Relaxed structures from a DFT study of S on Si's site at the stacking fault (4,1) on (0001) in SiC (P63mc); 4H polytype

They can include metastable forms, forms that only their symmetry keeps from distorting, and reference structures, such as a clean host or a free molecule. Many lattices were held, and may come from another functional. Learned potentials proposed many of the starting structures, and made any amorphous part.

A periodic cell with the fault and a point defect at one site (108 C, 1 S and 107 Si atoms), relaxed in r2SCAN:
216
Lattice="9.2277 -5.3276 0 0 10.6552 0 0 0 22.6585" pbc="T T T"
Si 9.219 -5.316 -0.001
Si 7.685 -2.666 0.006
Si 6.154 -0.002 0.002
Si 1.498 2.686 0.037
Si 7.687 2.669 0.004
Si 0 5.332 0.006
Si 3.061 5.328 -0.001
Si 6.144 5.327 -0.002
Si 1.534 7.997 -0.002
Si 4.607 7.99 0.004
C 1.392 2.748 1.838
C 9.212 -5.314 1.893
C 7.649 -2.674 1.898
C 3.104 -0.029 1.906
C 6.162 -0.006 1.892
C 9.216 0.039 1.897
C 4.652 2.652 1.906
C 7.696 2.676 1.897
C 3.056 5.334 1.893
C 6.132 5.307 1.894
C 1.546 8.018 1.894
C 4.606 7.979 1.897
Si 1.503 -0.869 2.525
Si 4.655 -0.913 2.539
Si 7.7 -0.894 2.511
Si 0.004 1.809 2.494
Si 6.194 1.753 2.538
Si 1.511 4.419 2.494
Si 7.682 4.444 2.518
Si 4.579 4.459 2.525
Si 0.001 7.122 2.518
Si 3.068 7.108 2.518
Si 6.136 7.093 2.518
S 3.509 1.525 2.706
C 9.221 -3.55 4.397
C 1.541 -0.883 4.404
C 4.625 -0.906 4.42
C 7.693 -0.891 4.405
C 3.109 1.756 4.442
C 6.173 1.775 4.419
C 1.533 4.444 4.397
C 4.611 4.434 4.404
C 7.69 4.44 4.406
C 0.007 7.11 4.407
C 3.075 7.103 4.406
C 6.149 7.094 4.407
Si 7.69 -4.44 5.032
Si 6.163 -1.79 5.043
Si 1.509 0.886 5.023
Si 7.707 0.884 5.043
Si 0.004 3.549 5.031
Si 6.159 3.549 5.04
Si 3.063 3.578 5.023
Si 9.226 3.552 5.039
Si 1.538 6.215 5.032
Si 4.612 6.217 5.039
Si 3.082 8.874 5.04
Si 4.662 0.86 5.055
C 7.695 -4.443 6.929
C 3.081 -1.778 6.932
C 6.16 -1.783 6.935
C 1.551 0.89 6.916
C 4.633 0.877 6.943
C 7.7 0.884 6.935
C 0.004 3.549 6.928
C 3.081 3.54 6.916
C 6.156 3.549 6.932
C 1.543 6.212 6.929
C 4.617 6.211 6.931
C 0.005 8.879 6.93
Si 1.541 4.435 7.55
Si 1.544 -0.89 7.552
Si 4.623 -0.896 7.562
Si 7.697 -0.892 7.557
Si 0.005 1.776 7.55
Si 3.089 1.768 7.552
Si 6.163 1.772 7.562
Si 4.619 4.435 7.552
Si 7.695 4.439 7.556
Si 0.008 7.101 7.556
Si 3.079 7.1 7.556
Si 6.158 7.098 7.556
C 1.542 -0.887 9.439
C 4.618 -0.892 9.447
C 7.694 -0.89 9.444
C 0.005 1.773 9.438
C 3.08 1.774 9.439
C 6.158 1.775 9.447
C 1.543 4.437 9.438
C 4.615 4.437 9.439
C 7.693 4.438 9.443
C 0.005 7.103 9.443
C 3.08 7.102 9.443
C 6.155 7.1 9.443
Si 7.694 -2.666 10.068
Si 0.003 -0.001 10.068
Si 3.08 -0.002 10.069
Si 6.156 -0.002 10.071
Si 1.542 2.662 10.067
Si 4.618 2.662 10.069
Si 7.695 2.663 10.072
Si 0.005 5.326 10.068
Si 3.079 5.326 10.068
Si 6.154 5.325 10.069
Si 1.542 7.991 10.069
Si 4.618 7.988 10.072
C 4.616 -2.665 11.959
C 7.692 -2.665 11.956
C 0.002 0 11.956
C 3.078 0 11.956
C 6.154 -0.001 11.958
C 1.54 2.663 11.955
C 4.615 2.663 11.956
C 7.692 2.664 11.958
C 0.003 5.327 11.956
C 3.077 5.327 11.956
C 6.153 5.326 11.956
C 1.54 7.992 11.956
Si 7.691 -4.441 12.583
Si 3.078 -1.776 12.584
Si 6.154 -1.777 12.583
Si 1.54 0.888 12.583
Si 4.616 0.888 12.583
Si 7.692 0.888 12.583
Si 0.002 3.551 12.583
Si 3.077 3.551 12.583
Si 6.153 3.551 12.583
Si 1.54 6.216 12.583
Si 4.615 6.214 12.584
Si 0.002 8.88 12.583
C 7.689 -4.44 14.47
C 3.076 -1.775 14.471
C 6.152 -1.776 14.47
C 1.538 0.889 14.47
C 4.614 0.888 14.471
C 7.69 0.888 14.47
C 0 3.552 14.47
C 3.076 3.552 14.47
C 6.152 3.552 14.471
C 1.538 6.217 14.47
C 4.614 6.215 14.47
C 0 8.88 14.47
Si 6.151 -3.551 15.102
Si 1.538 -0.887 15.102
Si 4.614 -0.887 15.103
Si 7.69 -0.887 15.102
Si -0.001 1.776 15.101
Si 3.076 1.776 15.102
Si 6.152 1.776 15.102
Si 1.538 4.44 15.101
Si 4.614 4.44 15.102
Si 7.689 4.44 15.102
Si 0 7.104 15.102
Si 3.076 7.104 15.101
C 6.149 -3.55 16.994
C 9.225 -3.551 16.993
C 1.536 -0.887 16.994
C 4.612 -0.886 16.995
C 7.687 -0.887 16.994
C 3.074 1.777 16.994
C 6.15 1.776 16.995
C 9.225 1.778 16.994
C 1.536 4.441 16.993
C 4.612 4.44 16.994
C 7.688 4.44 16.993
C 3.074 7.105 16.993
Si 3.074 -1.774 17.625
Si 6.15 -1.774 17.626
Si 9.226 -1.774 17.624
Si 1.536 0.89 17.624
Si 4.611 0.89 17.627
Si 7.687 0.889 17.626
Si 3.073 3.553 17.624
Si 6.15 3.552 17.625
Si 9.226 3.554 17.624
Si 1.535 6.218 17.622
Si 4.611 6.216 17.624
Si 7.686 6.216 17.622
C 3.073 -1.774 19.518
C 6.147 -1.774 19.52
C 9.224 -1.774 19.513
C 1.534 0.89 19.516
C 4.608 0.891 19.522
C 7.685 0.89 19.52
C 3.071 3.554 19.516
C 6.148 3.553 19.518
C 9.224 3.556 19.518
C 1.533 6.221 19.511
C 4.609 6.216 19.518
C 7.683 6.217 19.511
Si 9.219 -3.551 20.14
Si 1.535 -0.884 20.141
Si 4.61 -0.886 20.145
Si 7.689 -0.888 20.144
Si 3.066 1.781 20.146
Si 6.147 1.778 20.145
Si 9.225 1.779 20.142
Si 1.533 4.446 20.14
Si 4.609 4.44 20.14
Si 7.685 4.443 20.142
Si 3.07 7.105 20.142
Si 6.147 7.104 20.143
C 9.214 -3.555 22.013
C 1.535 -0.882 22.033
C 4.605 -0.882 22.038
C 7.688 -0.888 22.028
C 3.054 1.788 22.04
C 6.142 1.78 22.038
C 9.222 1.783 22.028
C 4.606 4.438 22.033
C 7.683 4.442 22.029
C 1.533 4.452 22.013
C 3.07 7.107 22.029
C 6.142 7.104 22.028
Si 3.065 0.022 22.64
Si 4.589 2.661 22.64

A periodic cell with the fault and a point defect at one site (108 C, 1 S and 107 Si atoms), relaxed in r2SCAN:
216
Lattice="9.2277 -5.3276 0 0 10.6552 0 0 0 22.6585" pbc="T T T"
C 3.077 0.046 1.813
C 1.578 2.64 1.813
C 4.574 2.639 1.813
C 7.712 -2.671 1.893
C 4.608 -2.643 1.893
C 6.157 -0.004 1.89
C 7.668 2.657 1.892
C 0.017 5.31 1.893
C 3.077 5.332 1.89
C 6.136 5.31 1.893
C 9.223 5.324 1.89
C 1.544 8.013 1.893
S 3.076 1.775 2.35
Si 6.152 -3.553 2.528
Si 1.524 -0.871 2.543
Si 4.629 -0.871 2.542
Si 7.7 -0.894 2.532
Si 0.009 1.753 2.543
Si 6.144 1.753 2.543
Si 1.562 4.443 2.543
Si 4.591 4.442 2.543
Si 7.681 4.433 2.532
Si 0.001 7.102 2.528
Si 3.076 7.113 2.533
C 6.152 -3.553 4.407
C 1.543 -0.876 4.417
C 4.61 -0.876 4.417
C 7.693 -0.891 4.413
C 0.015 1.772 4.417
C 6.139 1.772 4.417
C 1.547 4.428 4.417
C 4.605 4.427 4.417
C 7.688 4.437 4.413
C 0.001 7.102 4.407
C 3.076 7.105 4.413
C 3.077 1.775 4.903
Si 7.693 -4.44 5.05
Si 6.15 -1.775 5.05
Si 7.688 0.888 5.05
Si 1.539 6.211 5.05
Si 4.614 6.211 5.05
Si 0.003 8.88 5.05
Si 3.076 -1.769 5.058
Si 1.545 0.891 5.13
Si 4.608 0.89 5.129
Si 0.007 3.547 5.058
Si 3.076 3.543 5.13
Si 6.146 3.547 5.058
C 3.076 -1.769 6.948
C 6.158 -1.783 6.939
C 7.699 0.885 6.939
C 0.007 3.547 6.949
C 6.146 3.547 6.948
C 9.222 3.544 6.939
C 1.536 6.223 6.939
C 4.618 6.223 6.939
C 7.682 6.213 6.939
C 1.481 0.854 7.009
C 4.672 0.853 7.008
C 3.076 3.617 7.008
Si 3.077 1.775 7.474
Si 6.153 -3.553 7.564
Si 9.214 -3.561 7.593
Si 4.628 -0.897 7.592
Si 7.693 -0.89 7.565
Si 6.166 1.767 7.592
Si 7.687 4.437 7.565
Si 1.538 4.455 7.593
Si 4.614 4.455 7.592
Si 0.001 7.102 7.564
Si 3.076 7.106 7.565
Si 1.524 9.758 7.593
C 3.076 1.775 9.427
C 6.152 -3.552 9.454
C 9.219 -3.546 9.471
C 4.614 -0.9 9.47
C 7.687 -0.887 9.453
C 6.162 1.781 9.47
C 1.528 4.444 9.471
C 4.624 4.444 9.47
C 7.693 4.441 9.453
C 0 7.103 9.454
C 3.076 7.099 9.453
C 1.539 9.755 9.471
Si 7.687 -2.661 10.083
Si 0.002 0.001 10.079
Si 3.076 0.008 10.07
Si 6.15 0.001 10.079
Si 9.223 0 10.084
Si 1.546 2.659 10.07
Si 4.607 2.659 10.07
Si 7.693 2.667 10.084
Si 3.076 5.325 10.079
Si 6.157 5.328 10.084
Si 1.54 7.986 10.084
Si 4.613 7.986 10.083
C 7.687 -2.662 11.97
C 0 0 11.968
C 3.076 0.001 11.963
C 6.152 0 11.968
C 9.225 0.002 11.97
C 1.539 2.664 11.963
C 4.613 2.663 11.963
C 7.693 2.666 11.97
C 3.076 5.328 11.968
C 6.155 5.329 11.97
C 1.538 7.988 11.97
C 4.614 7.988 11.97
Si 7.691 -4.438 12.588
Si 3.076 -1.775 12.583
Si 6.15 -1.776 12.588
Si 1.54 0.889 12.584
Si 4.612 0.889 12.584
Si 7.689 0.889 12.588
Si 0.001 3.551 12.583
Si 3.076 3.55 12.584
Si 6.151 3.551 12.584
Si 1.538 6.214 12.589
Si 4.615 6.214 12.588
Si 0.002 8.88 12.588
C 7.691 -4.439 14.476
C 3.076 -1.776 14.473
C 6.151 -1.775 14.476
C 1.538 0.888 14.474
C 4.615 0.888 14.474
C 7.689 0.889 14.476
C 0 3.552 14.473
C 3.076 3.553 14.474
C 6.152 3.552 14.473
C 1.538 6.216 14.476
C 4.614 6.216 14.476
C 0.001 8.88 14.476
Si 6.152 -3.551 15.099
Si 1.538 -0.888 15.098
Si 4.613 -0.888 15.098
Si 7.69 -0.887 15.098
Si 0 1.777 15.098
Si 3.076 1.777 15.095
Si 6.152 1.777 15.098
Si 1.538 4.44 15.098
Si 4.615 4.44 15.098
Si 7.69 4.44 15.098
Si 0 7.104 15.099
Si 3.076 7.104 15.098
C 6.152 -3.551 16.992
C 9.227 -3.551 16.991
C 1.538 -0.889 16.991
C 4.615 -0.889 16.991
C 7.691 -0.888 16.992
C 3.076 1.777 16.988
C 6.154 1.777 16.992
C 1.537 4.442 16.991
C 4.616 4.442 16.991
C 7.69 4.44 16.992
C 0.001 7.104 16.992
C 3.076 7.105 16.992
Si 3.076 -1.775 17.615
Si 6.154 -1.776 17.615
Si 1.537 0.888 17.608
Si 4.616 0.888 17.608
Si 7.692 0.887 17.615
Si 0 3.553 17.615
Si 3.077 3.554 17.608
Si 6.153 3.552 17.615
Si 9.226 3.551 17.615
Si 1.538 6.218 17.615
Si 4.614 6.219 17.615
Si 7.688 6.215 17.614
C 3.076 -1.775 19.51
C 6.156 -1.777 19.509
C 1.535 0.886 19.499
C 4.618 0.886 19.499
C 7.695 0.886 19.509
C 9.224 3.55 19.509
C 0.001 3.552 19.51
C 3.077 3.556 19.499
C 6.152 3.551 19.51
C 1.539 6.22 19.509
C 4.614 6.221 19.509
C 7.686 6.213 19.509
Si 6.152 -3.551 20.135
Si 9.224 -3.556 20.119
Si 4.62 -0.889 20.119
Si 7.692 -0.889 20.133
Si 3.076 1.776 20.096
Si 6.157 1.772 20.119
Si 1.54 4.446 20.119
Si 4.613 4.446 20.119
Si 7.688 4.439 20.133
Si 0.001 7.104 20.135
Si 3.077 7.106 20.133
Si 1.532 9.766 20.119
C 6.152 -3.552 22.029
C 9.222 -3.558 22.006
C 4.622 -0.89 22.006
C 7.693 -0.89 22.025
C 3.076 1.776 21.976
C 6.158 1.769 22.006
C 1.541 4.447 22.006
C 4.612 4.447 22.006
C 7.688 4.438 22.025
C 0.001 7.103 22.029
C 3.076 7.106 22.025
C 1.53 9.765 22.006
Si 3.076 -0.005 22.579
Si 6.154 -0.002 22.649
Si 1.534 2.665 22.579
Si 4.618 2.665 22.579
Si 3.076 5.33 22.649
Si 9.226 5.326 22.649
Si 4.613 -2.66 22.654
Si 7.694 -2.666 22.654
Si 7.687 2.662 22.654
Si 0.004 5.324 22.654
Si 6.149 5.325 22.654
Si 1.539 7.995 22.654

A periodic cell with the fault and a point defect at one site (108 C, 1 S and 107 Si atoms), relaxed in r2SCAN:
216
Lattice="9.2277 -5.3276 0 0 10.6552 0 0 0 22.6585" pbc="T T T"
Si 7.682 -2.664 0.009
Si 6.151 0.001 0.004
Si 9.224 0.007 0.008
Si 1.453 2.713 0.004
Si 7.681 2.675 0.002
Si 6.139 5.331 -0.001
Si 1.529 8.001 -0.001
Si 4.6 7.993 0.002
C 1.202 2.858 1.75
C 9.214 -5.307 1.89
C 7.605 -2.675 1.9
C 3.138 -0.007 1.938
C 6.158 -0.004 1.9
C 9.195 0.08 1.9
C 4.651 2.614 1.938
C 7.685 2.691 1.896
C 3.051 5.329 1.89
C 6.123 5.309 1.895
C 1.54 8.026 1.895
C 4.588 7.981 1.896
Si 9.183 -3.507 2.481
Si 1.512 -0.862 2.526
Si 4.66 -0.923 2.54
Si 7.697 -0.892 2.509
Si 6.205 1.753 2.54
Si 9.218 1.819 2.52
Si 4.578 4.449 2.526
Si 1.477 4.456 2.481
Si 7.678 4.453 2.517
Si 3.059 7.106 2.517
Si 6.11 7.091 2.52
S 3.274 1.662 2.611
C 1.545 -0.887 4.405
C 4.634 -0.908 4.419
C 7.699 -0.893 4.405
C 3.155 1.73 4.412
C 0.004 1.777 4.389
C 6.179 1.768 4.419
C 1.539 4.435 4.389
C 4.616 4.433 4.405
C 7.693 4.44 4.405
C 0.01 7.111 4.41
C 3.078 7.1 4.406
C 6.15 7.091 4.409
Si 7.696 -4.441 5.032
Si 6.171 -1.793 5.044
Si 1.526 0.881 5.016
Si 7.714 0.88 5.043
Si 0.009 3.546 5.027
Si 6.163 3.547 5.039
Si 3.075 3.566 5.016
Si 1.543 6.21 5.031
Si 4.615 6.213 5.04
Si 0.002 8.879 5.04
Si 3.085 8.872 5.039
Si 4.677 0.851 5.067
C 7.699 -4.444 6.928
C 3.085 -1.78 6.931
C 6.163 -1.785 6.935
C 1.556 0.89 6.91
C 4.636 0.875 6.945
C 7.703 0.883 6.935
C 0.007 3.548 6.925
C 3.083 3.535 6.91
C 6.16 3.546 6.931
C 1.546 6.21 6.927
C 4.619 6.208 6.931
C 0.008 8.879 6.931
Si 1.548 -0.89 7.55
Si 0.009 1.775 7.547
Si 1.543 4.432 7.547
Si 4.626 -0.9 7.564
Si 7.7 -0.893 7.557
Si 3.091 1.767 7.552
Si 6.168 1.771 7.564
Si 4.62 4.432 7.55
Si 7.698 4.438 7.556
Si 0.012 7.1 7.556
Si 3.082 7.097 7.556
Si 6.16 7.095 7.556
C 1.543 -0.887 9.438
C 4.62 -0.894 9.447
C 7.695 -0.891 9.443
C 0.007 1.772 9.436
C 3.082 1.772 9.438
C 6.16 1.774 9.447
C 1.544 4.436 9.436
C 4.615 4.435 9.438
C 7.694 4.437 9.442
C 0.006 7.102 9.442
C 3.08 7.101 9.442
C 6.156 7.099 9.442
Si 7.695 -2.667 10.067
Si 0.004 -0.001 10.068
Si 3.081 -0.003 10.069
Si 6.158 -0.004 10.072
Si 1.543 2.661 10.066
Si 4.619 2.661 10.069
Si 7.696 2.662 10.072
Si 0.006 5.325 10.067
Si 3.079 5.325 10.068
Si 6.155 5.324 10.068
Si 1.543 7.991 10.068
Si 4.618 7.986 10.071
C 4.615 -2.666 11.957
C 7.692 -2.665 11.955
C 0.001 0 11.955
C 3.077 -0.001 11.955
C 6.154 -0.001 11.958
C 1.539 2.663 11.953
C 4.615 2.663 11.955
C 7.692 2.664 11.957
C 0.002 5.327 11.955
C 3.077 5.326 11.955
C 6.152 5.325 11.955
C 1.54 7.992 11.955
Si 7.69 -4.441 12.582
Si 3.077 -1.776 12.583
Si 6.153 -1.777 12.583
Si 1.539 0.888 12.582
Si 4.615 0.887 12.583
Si 7.691 0.887 12.583
Si 0.001 3.551 12.582
Si 3.076 3.551 12.582
Si 6.153 3.55 12.583
Si 1.539 6.216 12.582
Si 4.614 6.214 12.583
Si 0.001 8.88 12.583
C 7.688 -4.439 14.469
C 3.075 -1.775 14.47
C 6.151 -1.775 14.47
C 9.226 -1.775 14.469
C 1.537 0.889 14.469
C 4.613 0.888 14.47
C 7.689 0.889 14.469
C 3.074 3.552 14.469
C 6.15 3.552 14.47
C 1.536 6.217 14.469
C 4.612 6.215 14.469
C -0.001 8.881 14.469
Si 6.148 -3.551 15.101
Si 9.226 -3.551 15.101
Si 1.537 -0.887 15.101
Si 4.612 -0.887 15.103
Si 7.687 -0.887 15.102
Si 3.074 1.777 15.101
Si 6.15 1.776 15.103
Si 9.225 1.778 15.101
Si 1.536 4.441 15.1
Si 4.612 4.44 15.101
Si 7.688 4.44 15.101
Si 3.075 7.105 15.101
C 9.223 -3.55 16.991
C 6.145 -3.549 16.992
C 1.535 -0.885 16.993
C 4.61 -0.884 16.995
C 7.684 -0.885 16.993
C 3.072 1.778 16.993
C 6.147 1.778 16.995
C 9.222 1.78 16.992
C 1.534 4.443 16.991
C 4.61 4.441 16.993
C 7.685 4.441 16.992
C 3.073 7.107 16.992
Si 3.072 -1.773 17.625
Si 6.147 -1.773 17.627
Si 9.222 -1.773 17.622
Si 1.534 0.891 17.624
Si 4.608 0.891 17.628
Si 7.684 0.891 17.627
Si 3.071 3.554 17.624
Si 6.147 3.554 17.626
Si 9.224 3.557 17.625
Si 1.532 6.222 17.619
Si 4.608 6.217 17.625
Si 7.681 6.217 17.619
C 3.07 -1.77 19.519
C 6.143 -1.771 19.521
C 9.22 -1.771 19.51
C 1.53 0.893 19.515
C 4.602 0.895 19.524
C 7.681 0.893 19.521
C 3.067 3.556 19.515
C 6.143 3.554 19.52
C 9.221 3.561 19.52
C 1.528 6.229 19.505
C 4.603 6.217 19.52
C 7.673 6.217 19.504
Si 9.209 -3.552 20.13
Si 1.533 -0.879 20.145
Si 4.606 -0.882 20.147
Si 7.685 -0.886 20.146
Si 6.142 1.78 20.147
Si 9.22 1.784 20.143
Si 4.604 4.439 20.145
Si 7.68 4.447 20.141
Si 1.529 4.456 20.129
Si 3.065 7.108 20.141
Si 6.141 7.106 20.143
Si 3.06 1.785 20.151
C 9.196 -3.56 21.992
C 1.536 -0.876 22.042
C 4.602 -0.878 22.042
C 7.685 -0.885 22.032
C 6.137 1.781 22.042
C 9.216 1.789 22.028
C 4.603 4.436 22.042
C 7.678 4.446 22.029
C 1.529 4.472 21.992
C 3.064 7.111 22.029
C 6.135 7.107 22.028
C 3.041 1.796 22.05
Si 9.216 -5.311 22.653
Si 3.067 0.03 22.652
Si 4.584 2.657 22.652
Si 3.056 5.33 22.653

A periodic cell with the fault and a point defect at one site (108 C, 1 S and 107 Si atoms), relaxed in r2SCAN:
216
Lattice="9.2277 -5.3276 0 0 10.6552 0 0 0 22.6585" pbc="T T T"
Si 7.692 -2.658 0.003
Si 4.654 2.687 0.036
Si 7.694 2.661 0.005
Si 6.152 5.332 0.005
Si 9.225 5.326 0.001
Si 1.545 7.99 0.003
C 4.763 2.749 1.835
C 7.683 -2.652 1.896
C 4.606 -2.637 1.892
C 3.046 -0.029 1.905
C 6.168 0.014 1.891
C 1.499 2.651 1.905
C 7.731 2.654 1.896
C 0.02 5.307 1.892
C 3.096 5.333 1.891
C 9.218 5.321 1.891
C 6.164 5.367 1.896
C 1.546 7.978 1.896
Si 9.185 -3.575 2.537
Si 6.151 -3.533 2.516
Si 4.648 -0.868 2.523
Si 7.698 -0.884 2.517
Si 6.149 1.81 2.492
Si 4.642 4.419 2.492
Si 7.68 4.433 2.51
Si 1.573 4.459 2.523
Si 0.016 7.092 2.516
Si 3.084 7.107 2.517
Si 1.497 9.741 2.537
S 2.648 1.528 2.702
C 9.207 -3.553 4.418
C 6.145 -3.546 4.405
C 4.611 -0.884 4.402
C 7.69 -0.888 4.404
C 3.041 1.755 4.44
C 6.158 1.777 4.395
C 1.541 4.434 4.402
C 4.619 4.443 4.395
C 7.686 4.437 4.404
C 0.002 7.093 4.406
C 3.077 7.102 4.405
C 1.527 9.748 4.418
Si 6.154 -1.776 5.037
Si 9.22 -1.779 5.039
Si 4.642 0.885 5.021
Si 7.689 0.887 5.031
Si 6.148 3.549 5.029
Si 9.216 3.538 5.042
Si 3.089 3.577 5.021
Si 1.539 6.216 5.037
Si 4.613 6.214 5.031
Si 7.673 6.211 5.041
Si 3.07 8.873 5.039
Si 1.49 0.859 5.054
C 6.146 -1.777 6.929
C 9.223 -1.78 6.93
C 1.519 0.876 6.942
C 4.601 0.889 6.914
C 7.684 0.884 6.927
C 3.071 3.539 6.914
C 6.148 3.548 6.926
C 9.22 3.544 6.934
C 1.535 6.21 6.929
C 4.608 6.211 6.927
C 7.68 6.211 6.934
C 3.071 8.876 6.931
Si 6.146 1.775 7.548
Si 4.611 4.434 7.548
Si 9.216 -3.556 7.56
Si 4.607 -0.89 7.55
Si 7.685 -0.89 7.554
Si 3.062 1.767 7.551
Si 9.222 1.769 7.555
Si 1.533 4.434 7.55
Si 7.683 4.435 7.556
Si 3.073 7.099 7.554
Si 6.144 7.1 7.555
Si 1.529 9.758 7.56
C 9.221 -3.554 9.445
C 4.61 -0.888 9.438
C 7.686 -0.891 9.441
C 3.072 1.773 9.438
C 6.147 1.773 9.437
C 9.225 1.771 9.442
C 1.537 4.435 9.438
C 4.609 4.436 9.437
C 7.685 4.436 9.442
C 3.073 7.101 9.441
C 6.147 7.102 9.442
C 1.534 9.762 9.445
Si 7.685 -2.666 10.07
Si 3.072 -0.003 10.068
Si 6.149 -0.002 10.067
Si 9.225 -0.004 10.067
Si 1.534 2.66 10.067
Si 4.61 2.661 10.065
Si 7.686 2.66 10.067
Si 3.073 5.325 10.067
Si 6.148 5.325 10.067
Si 9.223 5.324 10.07
Si 1.535 7.987 10.07
Si 4.61 7.99 10.067
C 4.612 -2.664 11.955
C 7.687 -2.665 11.957
C 3.075 -0.001 11.955
C 6.151 -0.001 11.955
C 1.537 2.662 11.955
C 4.613 2.663 11.953
C 7.688 2.662 11.955
C 0 5.325 11.955
C 3.075 5.326 11.955
C 6.15 5.327 11.955
C 9.226 5.326 11.957
C 1.536 7.989 11.957
Si 6.15 -1.776 12.582
Si 9.227 -1.778 12.582
Si 1.537 0.887 12.582
Si 4.613 0.887 12.581
Si 7.689 0.886 12.581
Si 3.075 3.55 12.581
Si 6.151 3.551 12.581
Si 9.226 3.55 12.583
Si 1.537 6.214 12.582
Si 4.613 6.215 12.581
Si 7.688 6.214 12.582
Si 3.074 8.879 12.582
C 7.69 -4.439 14.469
C 3.076 -1.776 14.469
C 6.152 -1.775 14.469
C 1.539 0.888 14.469
C 4.614 0.888 14.468
C 7.691 0.888 14.469
C 0.001 3.551 14.469
C 3.077 3.552 14.468
C 6.153 3.552 14.468
C 1.539 6.215 14.469
C 4.614 6.216 14.469
C 0.001 8.88 14.47
Si 6.153 -3.551 15.1
Si 1.539 -0.887 15.101
Si 4.614 -0.887 15.1
Si 7.691 -0.888 15.1
Si 0.001 1.776 15.101
Si 3.077 1.776 15.1
Si 6.153 1.776 15.1
Si 1.539 4.439 15.1
Si 4.615 4.44 15.1
Si 7.691 4.44 15.101
Si 0.001 7.104 15.1
Si 3.076 7.104 15.1
C 6.155 -3.55 16.992
C 1.54 -0.886 16.994
C 4.616 -0.887 16.993
C 7.692 -0.887 16.992
C 0.002 1.777 16.994
C 3.078 1.777 16.992
C 6.154 1.777 16.992
C 1.54 4.44 16.993
C 4.616 4.441 16.992
C 7.692 4.441 16.993
C 0.003 7.105 16.992
C 3.078 7.105 16.992
Si 7.692 -4.438 17.625
Si 3.078 -1.775 17.623
Si 6.154 -1.774 17.623
Si 1.541 0.89 17.625
Si 4.616 0.89 17.623
Si 7.694 0.889 17.621
Si 0.002 3.553 17.623
Si 3.079 3.553 17.623
Si 6.154 3.553 17.622
Si 1.541 6.216 17.623
Si 4.617 6.218 17.621
Si 0.003 8.881 17.625
C 7.694 -4.437 19.519
C 3.079 -1.774 19.516
C 6.155 -1.772 19.516
C 1.544 0.891 19.52
C 4.618 0.89 19.515
C 7.697 0.889 19.51
C 0.004 3.553 19.517
C 3.08 3.554 19.515
C 6.155 3.553 19.512
C 1.543 6.216 19.516
C 4.619 6.221 19.51
C 0.004 8.882 19.519
Si 6.155 -3.548 20.141
Si 1.542 -0.886 20.143
Si 4.617 -0.884 20.139
Si 7.694 -0.884 20.14
Si 0.004 1.778 20.143
Si 3.085 1.781 20.145
Si 6.16 1.777 20.139
Si 1.543 4.44 20.139
Si 4.619 4.446 20.139
Si 7.69 4.44 20.143
Si 0.005 7.104 20.141
Si 3.082 7.105 20.14
C 6.157 -3.545 22.027
C 1.547 -0.882 22.037
C 4.616 -0.882 22.031
C 7.696 -0.885 22.027
C 0.01 1.78 22.037
C 3.098 1.788 22.039
C 6.165 1.773 22.011
C 1.545 4.438 22.031
C 7.691 4.44 22.027
C 4.619 4.452 22.011
C 0.009 7.104 22.027
C 3.082 7.107 22.027
Si 3.086 0.022 22.639
Si 1.563 2.661 22.639
Si 4.618 -2.658 22.655
Si 6.16 0.012 22.656
Si 0.007 5.328 22.655
Si 3.091 5.328 22.656
